Relaxed structures from a DFT study of an ordered alloy with Bi on 1 of 16 Si sites in Si (Fd-3m); neutral Si15Bi cell of symmetry F-43m, in tension along [111]

They can include metastable forms, forms that only their symmetry keeps from distorting, and reference structures, such as a clean host or a free molecule. Many lattices were held, and may come from another functional.

The crystal with its guest (Si15Bi), relaxed in r2SCAN with its tensile strain held at 1% and its other strains free:
{"group": "R3m", "cell": {"a": 7.788, "c": 19.315}, "sites": [["Bi", "3a", 0, 0, 0.9987], ["Si", "3a", 0, 0, 0.376], ["Si", "3a", 0, 0, 0.4999], ["Si", "3a", 0, 0, 0.8625], ["Si", "9b", 0.0024, 0.5012, 0.9994], ["Si", "9b", 0.031, 0.5155, 0.3793], ["Si", "9b", 0.1674, 0.3348, 0.2087], ["Si", "9b", 0.1683, 0.3366, 0.8336]]}

The crystal with its guest (Si15Bi), relaxed in r2SCAN with its tensile strain held at 2.5% and its other strains free:
{"group": "R3m", "cell": {"a": 7.761, "c": 19.602}, "sites": [["Bi", "3a", 0, 0, 0.9968], ["Si", "3a", 0, 0, 0.3767], ["Si", "3a", 0, 0, 0.4998], ["Si", "3a", 0, 0, 0.8616], ["Si", "9b", 0.0021, 0.501, 0.9995], ["Si", "9b", 0.0293, 0.5147, 0.3798], ["Si", "9b", 0.1675, 0.3349, 0.2094], ["Si", "9b", 0.1688, 0.3377, 0.8331]]}

The crystal with its guest (Si15Bi), relaxed in r2SCAN with its tensile strain held at 5% and its other strains free:
{"group": "R3m", "cell": {"a": 7.725, "c": 20.08}, "sites": [["Bi", "3a", 0, 0, 0.0051], ["Si", "3a", 0, 0, 0.139], ["Si", "3a", 0, 0, 0.5004], ["Si", "3a", 0, 0, 0.6226], ["Si", "9b", 0.0016, 0.5008, 0.1232], ["Si", "9b", 0.0054, 0.5027, 0.501], ["Si", "9b", 0.1675, 0.335, 0.3337], ["Si", "9b", 0.1804, 0.3609, 0.9529]]}

The crystal with its guest (Si15Bi), relaxed in r2SCAN with its tensile strain held at 7.5% and its other strains free:
{"group": "R3m", "cell": {"a": 7.7, "c": 20.558}, "sites": [["Bi", "3a", 0, 0, 0.0067], ["Si", "3a", 0, 0, 0.1395], ["Si", "3a", 0, 0, 0.5005], ["Si", "3a", 0, 0, 0.6221], ["Si", "9b", 0.0017, 0.5009, 0.123], ["Si", "9b", 0.0063, 0.5031, 0.5016], ["Si", "9b", 0.1673, 0.3346, 0.3335], ["Si", "9b", 0.1796, 0.3593, 0.9524]]}

The crystal with its guest (Si15Bi), relaxed in r2SCAN with its tensile strain held at 10% and its other strains free:
{"group": "R3m", "cell": {"a": 7.679, "c": 21.036}, "sites": [["Bi", "3a", 0, 0, 0.9918], ["Si", "3a", 0, 0, 0.3784], ["Si", "3a", 0, 0, 0.4996], ["Si", "3a", 0, 0, 0.8596], ["Si", "9b", 0.0009, 0.5004, 0.0006], ["Si", "9b", 0.0237, 0.5118, 0.3812], ["Si", "9b", 0.1675, 0.3349, 0.2106], ["Si", "9b", 0.1703, 0.3407, 0.8311]]}

The crystal with its guest (Si15Bi), relaxed in r2SCAN with its tensile strain held at 12.5% and its other strains free:
{"group": "R3m", "cell": {"a": 7.663, "c": 21.514}, "sites": [["Bi", "3a", 0, 0, 0.0086], ["Si", "3a", 0, 0, 0.1407], ["Si", "3a", 0, 0, 0.5005], ["Si", "3a", 0, 0, 0.6216], ["Si", "9b", 0.0015, 0.5008, 0.1232], ["Si", "9b", 0.0078, 0.5039, 0.5025], ["Si", "9b", 0.1669, 0.3337, 0.332], ["Si", "9b", 0.178, 0.356, 0.9518]]}

The crystal with its guest (Si15Bi), relaxed in r2SCAN with its tensile strain held at 17.5% and its other strains free:
{"group": "R3m", "cell": {"a": 7.647, "c": 22.47}, "sites": [["Bi", "3a", 0, 0, 0.0082], ["Si", "3a", 0, 0, 0.1412], ["Si", "3a", 0, 0, 0.5013], ["Si", "3a", 0, 0, 0.6211], ["Si", "9b", 0.0002, 0.5001, 0.9955], ["Si", "9b", 0.0018, 0.5009, 0.1265], ["Si", "9b", 0.0075, 0.5038, 0.503], ["Si", "9b", 0.1764, 0.3528, 0.951]]}

The crystal with its guest (Si15Bi), relaxed in r2SCAN with its tensile strain held at 20% and its other strains free:
{"group": "R3m", "cell": {"a": 7.649, "c": 22.948}, "sites": [["Bi", "3a", 0, 0, 0.9921], ["Si", "3a", 0, 0, 0.3803], ["Si", "3a", 0, 0, 0.4975], ["Si", "3a", 0, 0, 0.8576], ["Si", "9b", 0.0176, 0.5088, 0.3832], ["Si", "9b", 0.1667, 0.3335, 0.3411], ["Si", "9b", 0.1676, 0.3352, 0.204], ["Si", "9b", 0.1703, 0.3407, 0.8293]]}

The crystal with its guest (Si15Bi), relaxed in r2SCAN with its tensile strain held at 15% and its other strains free:
{"group": "R3m", "cell": {"a": 7.653, "c": 21.992}, "sites": [["Bi", "3a", 0, 0, 0.0086], ["Si", "3a", 0, 0, 0.141], ["Si", "3a", 0, 0, 0.501], ["Si", "3a", 0, 0, 0.6212], ["Si", "9b", 0.0016, 0.5008, 0.1248], ["Si", "9b", 0.0078, 0.5039, 0.5029], ["Si", "9b", 0.1667, 0.3333, 0.3304], ["Si", "9b", 0.1771, 0.3542, 0.9513]]}

The crystal with its guest (Si15Bi), relaxed in r2SCAN with its tensile strain held at 16.05% and its other strains free:
{"group": "R3m", "cell": {"a": 7.65, "c": 22.193}, "sites": [["Bi", "3a", 0, 0, 0.0085], ["Si", "3a", 0, 0, 0.1411], ["Si", "3a", 0, 0, 0.5012], ["Si", "3a", 0, 0, 0.6211], ["Si", "9b", 0, 0.5, 0.9964], ["Si", "9b", 0.0017, 0.5009, 0.1254], ["Si", "9b", 0.0078, 0.5039, 0.503], ["Si", "9b", 0.1768, 0.3537, 0.9512]]}

The crystal with its guest (Si15Bi), relaxed in PBEsol with its tensile strain held at 1% and its other strains free:
{"group": "R3m", "cell": {"a": 7.776, "c": 19.288}, "sites": [["Bi", "3a", 0, 0, 0.9984], ["Si", "3a", 0, 0, 0.3762], ["Si", "3a", 0, 0, 0.4999], ["Si", "3a", 0, 0, 0.8619], ["Si", "9b", 0.0031, 0.5015, 0.9992], ["Si", "9b", 0.0315, 0.5158, 0.3794], ["Si", "9b", 0.1676, 0.3351, 0.2088], ["Si", "9b", 0.1688, 0.3376, 0.8338]]}

The crystal with its guest (Si15Bi), relaxed in PBEsol with its tensile strain held at 2.5% and its other strains free:
{"group": "R3m", "cell": {"a": 7.747, "c": 19.575}, "sites": [["Bi", "3a", 0, 0, 0.0036], ["Si", "3a", 0, 0, 0.139], ["Si", "3a", 0, 0, 0.5003], ["Si", "3a", 0, 0, 0.6232], ["Si", "9b", 0.0019, 0.501, 0.1238], ["Si", "9b", 0.0055, 0.5027, 0.5001], ["Si", "9b", 0.168, 0.336, 0.334], ["Si", "9b", 0.1816, 0.3633, 0.9534]]}

The crystal with its guest (Si15Bi), relaxed in PBEsol with its tensile strain held at 5% and its other strains free:
{"group": "R3m", "cell": {"a": 7.706, "c": 20.052}, "sites": [["Bi", "3a", 0, 0, 0.0055], ["Si", "3a", 0, 0, 0.1394], ["Si", "3a", 0, 0, 0.5006], ["Si", "3a", 0, 0, 0.6224], ["Si", "9b", 0.0021, 0.5011, 0.123], ["Si", "9b", 0.0067, 0.5034, 0.5009], ["Si", "9b", 0.1678, 0.3356, 0.3341], ["Si", "9b", 0.1808, 0.3615, 0.9528]]}

The crystal with its guest (Si15Bi), relaxed in PBEsol with its tensile strain held at 7.5% and its other strains free:
{"group": "R3m", "cell": {"a": 7.673, "c": 20.53}, "sites": [["Bi", "3a", 0, 0, 0.0077], ["Si", "3a", 0, 0, 0.1403], ["Si", "3a", 0, 0, 0.5007], ["Si", "3a", 0, 0, 0.6218], ["Si", "9b", 0.0022, 0.5011, 0.1223], ["Si", "9b", 0.0081, 0.504, 0.5016], ["Si", "9b", 0.1676, 0.3351, 0.3337], ["Si", "9b", 0.1796, 0.3593, 0.9523]]}

The crystal with its guest (Si15Bi), relaxed in PBEsol with its tensile strain held at 10% and its other strains free:
{"group": "R3m", "cell": {"a": 7.648, "c": 21.007}, "sites": [["Bi", "3a", 0, 0, 0.009], ["Si", "3a", 0, 0, 0.1409], ["Si", "3a", 0, 0, 0.5007], ["Si", "3a", 0, 0, 0.6213], ["Si", "9b", 0.0022, 0.5011, 0.1221], ["Si", "9b", 0.0092, 0.5046, 0.5021], ["Si", "9b", 0.1674, 0.3347, 0.3333], ["Si", "9b", 0.1787, 0.3574, 0.9518]]}

The crystal with its guest (Si15Bi), relaxed in PBEsol with its tensile strain held at 12.5% and its other strains free:
{"group": "R3m", "cell": {"a": 7.627, "c": 21.484}, "sites": [["Bi", "3a", 0, 0, 0.9903], ["Si", "3a", 0, 0, 0.3787], ["Si", "3a", 0, 0, 0.4993], ["Si", "3a", 0, 0, 0.8588], ["Si", "9b", 0.0008, 0.5004, 0.0006], ["Si", "9b", 0.023, 0.5115, 0.3819], ["Si", "9b", 0.1677, 0.3354, 0.2109], ["Si", "9b", 0.1716, 0.3432, 0.8309]]}

The crystal with its guest (Si15Bi), relaxed in PBEsol with its tensile strain held at 15% and its other strains free:
{"group": "R3m", "cell": {"a": 7.61, "c": 21.962}, "sites": [["Bi", "3a", 0, 0, 0.9897], ["Si", "3a", 0, 0, 0.3786], ["Si", "3a", 0, 0, 0.4991], ["Si", "3a", 0, 0, 0.8584], ["Si", "9b", 0.0003, 0.5001, 0.0015], ["Si", "9b", 0.0216, 0.5108, 0.3822], ["Si", "9b", 0.1677, 0.3355, 0.2104], ["Si", "9b", 0.1719, 0.3437, 0.8306]]}

The crystal with its guest (Si15Bi), relaxed in PBEsol with its tensile strain held at 20% and its other strains free:
{"group": "R3m", "cell": {"a": 7.601, "c": 22.917}, "sites": [["Bi", "3a", 0, 0, 0.0095], ["Si", "3a", 0, 0, 0.1426], ["Si", "3a", 0, 0, 0.503], ["Si", "3a", 0, 0, 0.6195], ["Si", "9b", 0.0026, 0.5013, 0.1278], ["Si", "9b", 0.0093, 0.5046, 0.5041], ["Si", "9b", 0.1667, 0.3335, 0.327], ["Si", "9b", 0.1756, 0.3513, 0.9496]]}

The crystal with its guest (Si15Bi), relaxed in PBEsol with its tensile strain held at 18.75% and its other strains free:
{"group": "R3m", "cell": {"a": 7.6, "c": 22.678}, "sites": [["Bi", "3a", 0, 0, 0.01], ["Si", "3a", 0, 0, 0.1419], ["Si", "3a", 0, 0, 0.502], ["Si", "3a", 0, 0, 0.6206], ["Si", "9b", 0.0001, 0.5, 0.9956], ["Si", "9b", 0.0026, 0.5013, 0.1258], ["Si", "9b", 0.0097, 0.5049, 0.5033], ["Si", "9b", 0.176, 0.352, 0.9504]]}

The crystal with its guest (Si15Bi), relaxed in PBEsol with its tensile strain held at 17.5% and its other strains free:
{"group": "R3m", "cell": {"a": 7.604, "c": 22.439}, "sites": [["Bi", "3a", 0, 0, 0.9898], ["Si", "3a", 0, 0, 0.3793], ["Si", "3a", 0, 0, 0.4983], ["Si", "3a", 0, 0, 0.8581], ["Si", "9b", 0.0001, 0.5001, 0.0036], ["Si", "9b", 0.0196, 0.5098, 0.3827], ["Si", "9b", 0.1679, 0.3357, 0.2084], ["Si", "9b", 0.1717, 0.3434, 0.8301]]}

The crystal with its guest (Si15Bi), relaxed in RPBE with its tensile strain held at 1% and its other strains free:
{"group": "R3m", "cell": {"a": 7.878, "c": 19.535}, "sites": [["Bi", "3a", 0, 0, 0.9988], ["Si", "3a", 0, 0, 0.376], ["Si", "3a", 0, 0, 0.4999], ["Si", "3a", 0, 0, 0.8621], ["Si", "9b", 0.0023, 0.5012, 0.9994], ["Si", "9b", 0.0324, 0.5162, 0.3795], ["Si", "9b", 0.1674, 0.3348, 0.2086], ["Si", "9b", 0.1682, 0.3364, 0.8336]]}

The crystal with its guest (Si15Bi), relaxed in RPBE with its tensile strain held at 2.5% and its other strains free:
{"group": "R3m", "cell": {"a": 7.852, "c": 19.825}, "sites": [["Bi", "3a", 0, 0, 0.003], ["Si", "3a", 0, 0, 0.1387], ["Si", "3a", 0, 0, 0.5002], ["Si", "3a", 0, 0, 0.6234], ["Si", "9b", 0.0015, 0.5008, 0.124], ["Si", "9b", 0.0041, 0.502, 0.5003], ["Si", "9b", 0.1677, 0.3353, 0.3338], ["Si", "9b", 0.182, 0.364, 0.9534]]}

The crystal with its guest (Si15Bi), relaxed in RPBE with its tensile strain held at 5% and its other strains free:
{"group": "R3m", "cell": {"a": 7.819, "c": 20.308}, "sites": [["Bi", "3a", 0, 0, 0.0049], ["Si", "3a", 0, 0, 0.1393], ["Si", "3a", 0, 0, 0.5004], ["Si", "3a", 0, 0, 0.6227], ["Si", "9b", 0.0016, 0.5008, 0.1234], ["Si", "9b", 0.0051, 0.5025, 0.501], ["Si", "9b", 0.1675, 0.3349, 0.3337], ["Si", "9b", 0.1811, 0.3623, 0.9528]]}

The crystal with its guest (Si15Bi), relaxed in RPBE with its tensile strain held at 7.5% and its other strains free:
{"group": "R3m", "cell": {"a": 7.793, "c": 20.792}, "sites": [["Bi", "3a", 0, 0, 0.9938], ["Si", "3a", 0, 0, 0.3778], ["Si", "3a", 0, 0, 0.4995], ["Si", "3a", 0, 0, 0.8604], ["Si", "9b", 0.0012, 0.5006, 0.9999], ["Si", "9b", 0.0274, 0.5137, 0.381], ["Si", "9b", 0.1675, 0.3349, 0.2102], ["Si", "9b", 0.1696, 0.3393, 0.8317]]}

The crystal with its guest (Si15Bi), relaxed in RPBE with its tensile strain held at 10% and its other strains free:
{"group": "R3m", "cell": {"a": 7.778, "c": 21.275}, "sites": [["Bi", "3a", 0, 0, 0.0073], ["Si", "3a", 0, 0, 0.1403], ["Si", "3a", 0, 0, 0.5005], ["Si", "3a", 0, 0, 0.6218], ["Si", "9b", 0.0016, 0.5008, 0.1232], ["Si", "9b", 0.0069, 0.5034, 0.5021], ["Si", "9b", 0.1671, 0.3341, 0.3328], ["Si", "9b", 0.1794, 0.3589, 0.952]]}

The crystal with its guest (Si15Bi), relaxed in RPBE with its tensile strain held at 12.5% and its other strains free:
{"group": "R3m", "cell": {"a": 7.763, "c": 21.759}, "sites": [["Bi", "3a", 0, 0, 0.9922], ["Si", "3a", 0, 0, 0.3782], ["Si", "3a", 0, 0, 0.4994], ["Si", "3a", 0, 0, 0.8594], ["Si", "9b", 0.0001, 0.5001, 0.0014], ["Si", "9b", 0.0241, 0.5121, 0.3817], ["Si", "9b", 0.1674, 0.3348, 0.2095], ["Si", "9b", 0.1703, 0.3407, 0.8309]]}

The crystal with its guest (Si15Bi), relaxed in RPBE with its tensile strain held at 17.5% and its other strains free:
{"group": "R3m", "cell": {"a": 7.75, "c": 22.726}, "sites": [["Bi", "3a", 0, 0, 0.0073], ["Si", "3a", 0, 0, 0.1405], ["Si", "3a", 0, 0, 0.5019], ["Si", "3a", 0, 0, 0.6209], ["Si", "9b", 0.0021, 0.501, 0.1273], ["Si", "9b", 0.0067, 0.5034, 0.5031], ["Si", "9b", 0.1667, 0.3334, 0.3284], ["Si", "9b", 0.1773, 0.3546, 0.951]]}

The crystal with its guest (Si15Bi), relaxed in RPBE with its tensile strain held at 20% and its other strains free:
{"group": "R3m", "cell": {"a": 7.751, "c": 23.209}, "sites": [["Bi", "3a", 0, 0, 0.0069], ["Si", "3a", 0, 0, 0.1425], ["Si", "3a", 0, 0, 0.5034], ["Si", "3a", 0, 0, 0.6191], ["Si", "9b", 0.0001, 0.5, 0.9913], ["Si", "9b", 0.0021, 0.5011, 0.1307], ["Si", "9b", 0.0067, 0.5034, 0.5043], ["Si", "9b", 0.176, 0.352, 0.9497]]}

The crystal with its guest (Si15Bi), relaxed in RPBE with its tensile strain held at 15% and its other strains free:
{"group": "R3m", "cell": {"a": 7.754, "c": 22.242}, "sites": [["Bi", "3a", 0, 0, 0.0077], ["Si", "3a", 0, 0, 0.1405], ["Si", "3a", 0, 0, 0.5013], ["Si", "3a", 0, 0, 0.6212], ["Si", "9b", 0.0018, 0.5009, 0.1255], ["Si", "9b", 0.007, 0.5035, 0.5028], ["Si", "9b", 0.1668, 0.3335, 0.3302], ["Si", "9b", 0.1779, 0.3559, 0.9512]]}

The crystal with its guest (Si15Bi), relaxed in RPBE with its tensile strain held at 18.75% and its other strains free:
{"group": "R3m", "cell": {"a": 7.75, "c": 22.968}, "sites": [["Bi", "3a", 0, 0, 0.007], ["Si", "3a", 0, 0, 0.1414], ["Si", "3a", 0, 0, 0.5024], ["Si", "3a", 0, 0, 0.6203], ["Si", "9b", 0.0001, 0.5001, 0.9937], ["Si", "9b", 0.002, 0.501, 0.1286], ["Si", "9b", 0.0068, 0.5034, 0.5037], ["Si", "9b", 0.1768, 0.3537, 0.9503]]}

The crystal with its guest (Si15Bi), relaxed in RPBE with its tensile strain held at 16.35% and its other strains free:
{"group": "R3m", "cell": {"a": 7.752, "c": 22.503}, "sites": [["Bi", "3a", 0, 0, 0.0074], ["Si", "3a", 0, 0, 0.1406], ["Si", "3a", 0, 0, 0.5016], ["Si", "3a", 0, 0, 0.621], ["Si", "9b", 0.0019, 0.501, 0.1264], ["Si", "9b", 0.0068, 0.5034, 0.5031], ["Si", "9b", 0.1667, 0.3334, 0.3293], ["Si", "9b", 0.1776, 0.3552, 0.951]]}
